Relaxed surfaces of InPt3 (Pm-3m)

Miller indices refer to the conventional cell with roughly a = 4.0 Å. A slab's termination, or an adsorbate's site, needn't be the most stable one. Unless it was free, the lattice is the bulk crystal's, which may come from another functional.

A (111) slab (4 In and 12 Pt atoms), relaxed in r2SCAN:
16
Lattice="5.6772 0 0 2.8386 4.9166 0 0 0 21.2932" pbc="T T F"
In 0 0 6.984
Pt 4.26 2.459 7.268
Pt 7.095 2.459 7.268
Pt 5.677 4.915 7.268
Pt 1.403 0.81 9.502
Pt 4.274 0.81 9.502
Pt 2.839 3.297 9.502
In 5.677 3.278 9.52
In 2.839 1.639 11.773
Pt 5.677 1.62 11.791
Pt 4.241 4.107 11.791
Pt 7.113 4.107 11.791
Pt 2.839 0.002 14.026
Pt 1.421 2.457 14.026
Pt 4.256 2.457 14.026
In 0 0 14.309

A (111) slab with H added as an adsorbate (1 H, 12 In and 36 Pt atoms), relaxed in r2SCAN with the first 24 atoms held:
49
Lattice="8.5159 4.9166 0 0 9.8333 0 0 0 21.2932" pbc="T T F"
In 0 0 5.734
In 2.839 4.917 5.734
In 5.677 9.833 5.734
Pt 1.418 2.459 6.018
Pt 4.26 2.459 6.018
Pt 0 4.915 6.018
Pt 5.677 4.915 6.018
Pt 1.421 7.376 6.018
Pt 4.256 7.376 6.018
Pt 7.098 7.376 6.018
Pt 2.839 9.831 6.018
Pt 7.095 12.293 6.018
Pt 1.403 0.81 8.252
In 0 3.278 8.27
Pt 2.839 3.297 8.252
In 5.677 3.278 8.27
Pt 1.436 5.727 8.252
Pt 4.241 5.727 8.252
Pt 7.113 5.727 8.252
Pt 0 8.214 8.252
In 2.839 8.194 8.27
Pt 5.677 8.214 8.252
Pt 4.274 10.643 8.252
Pt 7.08 10.643 8.252
Pt 0 1.603 10.537
In 2.839 1.639 10.514
Pt 1.421 4.112 10.546
Pt 4.227 4.115 10.536
Pt 2.826 6.546 10.546
In 5.677 6.556 10.514
Pt 1.405 9.008 10.546
Pt 4.289 9.032 10.536
Pt 7.095 9.029 10.546
Pt 5.69 11.463 10.546
Pt 7.111 13.924 10.546
In 0 6.555 10.578
Pt 1.415 2.456 12.758
Pt 4.258 2.464 12.758
Pt 5.673 4.914 12.758
Pt 4.257 7.38 12.758
Pt 7.101 7.372 12.758
Pt 2.843 9.83 12.758
Pt 0 4.908 12.872
Pt 1.426 7.379 12.872
Pt 7.09 12.296 12.872
In 0 0 13.058
In 2.839 4.917 13.057
In 5.677 9.833 13.057
H 0 6.555 13.759

A (111) slab with H added as an adsorbate (1 H, 12 In and 36 Pt atoms), relaxed in r2SCAN with the first 24 atoms held:
49
Lattice="8.5159 4.9166 0 0 9.8333 0 0 0 21.2932" pbc="T T F"
In 0 0 5.734
In 2.839 4.917 5.734
In 5.677 9.833 5.734
Pt 1.418 2.459 6.018
Pt 4.26 2.459 6.018
Pt 0 4.915 6.018
Pt 5.677 4.915 6.018
Pt 1.421 7.376 6.018
Pt 4.256 7.376 6.018
Pt 7.098 7.376 6.018
Pt 2.839 9.831 6.018
Pt 7.095 12.293 6.018
Pt 1.403 0.81 8.252
In 0 3.278 8.27
Pt 2.839 3.297 8.252
In 5.677 3.278 8.27
Pt 1.436 5.727 8.252
Pt 4.241 5.727 8.252
Pt 7.113 5.727 8.252
Pt 0 8.214 8.252
In 2.839 8.194 8.27
Pt 5.677 8.214 8.252
Pt 4.274 10.643 8.252
Pt 7.08 10.643 8.252
In 2.822 1.635 10.518
Pt 1.425 4.1 10.545
Pt 4.236 4.101 10.542
Pt 7.099 4.101 10.543
Pt 2.831 6.534 10.542
In 5.666 6.549 10.549
Pt 1.384 9.036 10.536
Pt 4.262 9.014 10.543
Pt 5.679 11.431 10.536
In 8.504 11.46 10.518
Pt 8.471 6.541 10.558
Pt 7.062 8.982 10.558
Pt 1.407 2.447 12.769
Pt 5.637 4.902 12.801
Pt 4.225 7.347 12.801
Pt 1.401 7.383 12.759
Pt 2.828 9.825 12.769
Pt 8.5 9.828 12.769
Pt 4.256 12.272 12.759
Pt 7.084 12.286 12.769
Pt 7.047 7.346 12.916
In 2.815 4.903 13.07
In 8.498 4.914 13.059
In 5.666 9.819 13.059
H 6.598 7.087 14.401

A (111) slab with H added as an adsorbate (1 H, 12 In and 36 Pt atoms), relaxed in r2SCAN with the first 24 atoms held:
49
Lattice="8.5159 4.9166 0 0 9.8333 0 0 0 21.2932" pbc="T T F"
In 0 0 5.734
In 2.839 4.917 5.734
In 5.677 9.833 5.734
Pt 1.418 2.459 6.018
Pt 4.26 2.459 6.018
Pt 0 4.915 6.018
Pt 5.677 4.915 6.018
Pt 1.421 7.376 6.018
Pt 4.256 7.376 6.018
Pt 7.098 7.376 6.018
Pt 2.839 9.831 6.018
Pt 7.095 12.293 6.018
Pt 1.403 0.81 8.252
In 0 3.278 8.27
Pt 2.839 3.297 8.252
In 5.677 3.278 8.27
Pt 1.436 5.727 8.252
Pt 4.241 5.727 8.252
Pt 7.113 5.727 8.252
Pt 0 8.214 8.252
In 2.839 8.194 8.27
Pt 5.677 8.214 8.252
Pt 4.274 10.643 8.252
Pt 7.08 10.643 8.252
In 2.839 1.639 10.521
Pt 4.235 4.102 10.537
Pt 7.113 4.115 10.537
Pt 2.831 6.533 10.537
In 0 6.556 10.521
In 5.677 6.555 10.521
Pt 1.403 9.031 10.537
Pt 4.281 9.019 10.537
Pt 5.684 11.449 10.537
Pt 0 1.631 10.563
Pt 1.426 4.101 10.563
Pt 7.09 9.018 10.563
Pt 1.49 2.417 12.843
Pt 5.664 4.91 12.772
Pt 0 4.999 12.843
Pt 7.025 7.334 12.843
Pt 1.419 7.39 12.772
Pt 4.246 7.367 12.772
Pt 2.852 9.826 12.772
Pt 4.27 12.284 12.772
Pt 7.097 12.306 12.772
In 2.842 4.919 13.061
In 0 9.829 13.061
In 5.673 9.835 13.061
H 0 3.278 13.432

A (111) slab with S added as an adsorbate (12 In, 36 Pt and 1 S atoms), relaxed in r2SCAN with the first 24 atoms held:
49
Lattice="8.5159 4.9166 0 0 9.8333 0 0 0 21.2932" pbc="T T F"
In 0 0 5.734
In 2.839 4.917 5.734
In 5.677 9.833 5.734
Pt 1.418 2.459 6.018
Pt 4.26 2.459 6.018
Pt 0 4.915 6.018
Pt 5.677 4.915 6.018
Pt 1.421 7.376 6.018
Pt 4.256 7.376 6.018
Pt 7.098 7.376 6.018
Pt 2.839 9.831 6.018
Pt 7.095 12.293 6.018
Pt 1.403 0.81 8.252
In 0 3.278 8.27
Pt 2.839 3.297 8.252
In 5.677 3.278 8.27
Pt 1.436 5.727 8.252
Pt 4.241 5.727 8.252
Pt 7.113 5.727 8.252
Pt 0 8.214 8.252
In 2.839 8.194 8.27
Pt 5.677 8.214 8.252
Pt 4.274 10.643 8.252
Pt 7.08 10.643 8.252
Pt 0 1.61 10.534
In 2.839 1.639 10.512
Pt 4.233 4.112 10.534
In 5.677 6.556 10.512
Pt 4.283 9.028 10.534
Pt 1.411 4.124 10.557
Pt 2.811 6.549 10.557
In 0 6.556 10.587
Pt 1.4 8.993 10.557
Pt 7.105 9.041 10.557
Pt 5.704 11.466 10.557
Pt 7.116 13.91 10.557
Pt 1.428 2.464 12.77
Pt 5.687 4.921 12.77
Pt 4.257 7.364 12.77
Pt 7.088 7.381 12.77
Pt 2.829 9.838 12.77
Pt 4.259 12.281 12.77
Pt 0 4.885 12.92
Pt 1.447 7.391 12.92
Pt 7.069 12.308 12.92
In 0 0.056 13.036
In 2.887 4.889 13.036
In 5.629 9.805 13.036
S 0 6.556 14.521

A (111) slab with S added as an adsorbate (12 In, 36 Pt and 1 S atoms), relaxed in r2SCAN with the first 24 atoms held:
49
Lattice="8.5159 4.9166 0 0 9.8333 0 0 0 21.2932" pbc="T T F"
In 0 0 5.734
In 2.839 4.917 5.734
In 5.677 9.833 5.734
Pt 1.418 2.459 6.018
Pt 4.26 2.459 6.018
Pt 0 4.915 6.018
Pt 5.677 4.915 6.018
Pt 1.421 7.376 6.018
Pt 4.256 7.376 6.018
Pt 7.098 7.376 6.018
Pt 2.839 9.831 6.018
Pt 7.095 12.293 6.018
Pt 1.403 0.81 8.252
In 0 3.278 8.27
Pt 2.839 3.297 8.252
In 5.677 3.278 8.27
Pt 1.436 5.727 8.252
Pt 4.241 5.727 8.252
Pt 7.113 5.727 8.252
Pt 0 8.214 8.252
In 2.839 8.194 8.27
Pt 5.677 8.214 8.252
Pt 4.274 10.643 8.252
Pt 7.08 10.643 8.252
Pt 0 1.619 10.533
Pt 1.434 4.12 10.53
Pt 4.251 4.111 10.532
In 5.676 6.549 10.515
Pt 4.264 9.028 10.532
Pt 7.082 9.036 10.53
In 2.839 11.466 10.515
Pt 2.815 6.537 10.557
In 0 6.57 10.574
Pt 1.388 9.002 10.586
Pt 5.701 11.453 10.557
Pt 7.128 13.918 10.586
Pt 1.439 2.494 12.769
Pt 4.217 2.464 12.771
Pt 0 4.898 12.792
Pt 5.684 4.926 12.779
Pt 4.299 7.381 12.771
Pt 7.077 7.41 12.769
Pt 2.832 9.843 12.779
Pt 1.544 7.286 12.871
Pt 6.972 12.202 12.871
In 0 0.197 13.127
In 2.881 4.886 13.092
In 5.635 9.803 13.092
S 0 7.849 14.481
